Relaxed structures: P63/mmc Mg(0001) on P-4m2 Ga2AsP(112) [zincblende (110)]

10 cells of Mg(0001) on 2 of Ga2AsP(112), with [1-100] along [1-10]; the film is strained by +1.7% and −0.1% in the plane and −0.2% along its normal. The learned potential PET-MAD placed the film on the substrate, for up to three pairs of terminations. DFT then relaxed up to 6 Å on each side of the interface, with the rest of the substrate held and the rest of the film rigid, and the same atoms of each slab alone.

The interface (As24Ga48Mg50P24), relaxed in r2SCAN+rVV10:
146
Lattice="5.5327 0 0 0 15.6892 0 0 0 48" pbc="T T F"
As 2.957 5.832 6.825
As 2.957 13.676 6.825
P 2.917 1.844 6.947
P 2.917 9.689 6.947
Ga 1.821 3.817 7.501
Ga 1.735 7.78 7.538
Ga 1.821 11.661 7.501
Ga 1.735 15.625 7.538
Ga 4.163 1.84 8.966
Ga 4.126 5.849 9.003
Ga 4.163 9.684 8.966
Ga 4.126 13.693 9.003
As 5.525 3.853 9.056
P 5.53 7.756 9.095
As 5.525 11.698 9.056
P 5.53 15.601 9.095
As 2.796 1.891 11.01
P 2.787 5.8 11.003
Ga 1.411 7.736 11.017
As 2.796 9.735 11.01
P 2.787 13.644 11.003
Ga 1.411 15.581 11.017
Ga 1.387 3.877 11.062
Ga 1.387 11.722 11.062
Ga 4.15 5.769 12.947
Ga 4.15 13.613 12.947
Ga 4.15 1.915 13.016
P 0 3.842 12.981
As 0 7.764 12.981
Ga 4.15 9.76 13.016
P 0 11.687 12.981
As 0 15.609 12.981
P 2.766 1.891 14.943
Ga 1.383 3.817 14.908
As 2.766 5.813 14.943
P 2.766 9.735 14.943
Ga 1.383 11.662 14.908
As 2.766 13.658 14.943
Ga 1.383 7.809 14.977
Ga 1.383 15.653 14.977
Ga 4.15 1.866 16.869
As 0 3.862 16.904
Ga 4.15 5.858 16.938
P 0 7.784 16.904
Ga 4.15 9.711 16.869
As 0 11.707 16.904
Ga 4.15 13.702 16.938
P 0 15.629 16.904
Ga 1.383 7.76 18.83
Ga 1.383 15.604 18.83
As 2.766 1.911 18.865
Ga 1.383 3.907 18.899
P 2.766 5.833 18.865
As 2.766 9.756 18.865
Ga 1.383 11.751 18.899
P 2.766 13.678 18.865
P 0 3.882 20.826
Ga 4.15 5.809 20.791
As 0 7.804 20.826
P 0 11.727 20.826
Ga 4.15 13.653 20.791
As 0 15.649 20.826
Ga 4.15 1.956 20.86
Ga 4.15 9.8 20.86
Ga 1.383 0.004 22.821
P 2.766 1.931 22.787
Ga 1.383 3.858 22.753
As 2.766 5.853 22.787
Ga 1.383 7.849 22.821
P 2.766 9.776 22.787
Ga 1.383 11.702 22.753
As 2.766 13.698 22.787
Ga 4.138 1.886 24.716
Ga 4.193 5.879 24.747
P 0.003 7.819 24.739
Ga 4.14 9.747 24.711
As 0.013 3.875 24.75
As 5.518 11.728 24.757
Ga 4.134 13.727 24.785
P 5.512 15.661 24.755
Ga 1.434 7.745 26.617
P 2.644 13.694 26.633
As 2.765 1.91 26.723
Ga 1.455 3.952 26.703
P 2.85 5.858 26.678
As 2.752 9.775 26.704
Ga 1.295 15.636 26.73
Ga 1.294 11.749 26.808
Ga 3.79 13.625 28.643
P 0.196 3.931 28.71
Ga 4.107 5.819 28.716
As 0.236 7.793 28.742
Ga 4.067 9.7 28.742
Ga 4.098 2.09 28.757
P 5.442 11.79 28.779
As 5.471 15.57 28.813
Mg 1.771 5.819 30.488
Mg 1.84 2.633 30.598
Mg 1.922 12.145 30.633
Mg 1.919 9.041 30.678
Mg 1.94 15.178 30.715
Mg 4.468 4.189 31.009
Mg 4.481 7.426 31.047
Mg 4.694 10.62 31.145
Mg 4.73 13.675 31.093
Mg 4.625 1.055 31.172
Mg 1.072 4.261 33.287
Mg 1.08 7.378 33.315
Mg 1.095 1.137 33.374
Mg 1.102 10.513 33.379
Mg 1.067 13.659 33.38
Mg 3.795 2.709 33.534
Mg 3.807 5.811 33.499
Mg 3.806 8.941 33.523
Mg 3.782 12.101 33.499
Mg 3.781 15.228 33.511
Mg 4.774 1.115 35.971
Mg 2.008 2.684 35.971
Mg 4.774 4.253 35.971
Mg 2.008 5.822 35.971
Mg 4.774 7.391 35.971
Mg 2.008 8.96 35.971
Mg 4.774 10.529 35.971
Mg 2.008 12.098 35.971
Mg 4.774 13.666 35.971
Mg 2.008 15.235 35.971
Mg 1.071 1.112 38.559
Mg 3.837 2.681 38.559
Mg 1.071 4.25 38.559
Mg 3.837 5.819 38.559
Mg 1.071 7.387 38.559
Mg 3.837 8.956 38.559
Mg 1.071 10.525 38.559
Mg 3.837 12.094 38.559
Mg 1.071 13.663 38.559
Mg 3.837 15.232 38.559
Mg 4.774 1.115 41.166
Mg 2.008 2.684 41.166
Mg 4.774 4.253 41.166
Mg 2.008 5.822 41.166
Mg 4.774 7.391 41.166
Mg 2.008 8.96 41.166
Mg 4.774 10.529 41.166
Mg 2.008 12.098 41.166
Mg 4.774 13.666 41.166
Mg 2.008 15.235 41.166

The strained slab of P63/mmc Mg(0001) alone (Mg50), relaxed in r2SCAN+rVV10:
50
Lattice="5.5327 0 0 0 15.6892 0 0 0 24" pbc="T T F"
Mg 4.713 1.101 6.808
Mg 1.948 2.668 6.808
Mg 4.716 4.237 6.808
Mg 1.95 5.807 6.811
Mg 4.717 7.376 6.811
Mg 1.949 8.944 6.807
Mg 4.714 10.514 6.808
Mg 1.949 12.082 6.806
Mg 4.714 13.651 6.809
Mg 1.946 15.221 6.808
Mg 1.002 1.103 9.415
Mg 3.769 2.672 9.416
Mg 1.002 4.241 9.417
Mg 3.771 5.809 9.416
Mg 1.006 7.38 9.418
Mg 3.765 8.947 9.416
Mg 0.999 10.514 9.415
Mg 3.765 12.084 9.417
Mg 1 13.654 9.416
Mg 3.768 15.223 9.415
Mg 4.717 1.098 12
Mg 1.95 2.667 12
Mg 4.717 4.236 12
Mg 1.95 5.805 12
Mg 4.717 7.374 12
Mg 1.95 8.943 12
Mg 4.717 10.512 12
Mg 1.95 12.081 12
Mg 4.717 13.65 12
Mg 1.95 15.219 12
Mg 1.013 1.095 14.587
Mg 3.78 2.664 14.587
Mg 1.013 4.233 14.587
Mg 3.78 5.802 14.587
Mg 1.013 7.371 14.587
Mg 3.78 8.94 14.587
Mg 1.013 10.509 14.587
Mg 3.78 12.077 14.587
Mg 1.013 13.646 14.587
Mg 3.78 15.215 14.587
Mg 4.717 1.098 17.194
Mg 1.95 2.667 17.194
Mg 4.717 4.236 17.194
Mg 1.95 5.805 17.194
Mg 4.717 7.374 17.194
Mg 1.95 8.943 17.194
Mg 4.717 10.512 17.194
Mg 1.95 12.081 17.194
Mg 4.717 13.65 17.194
Mg 1.95 15.219 17.194
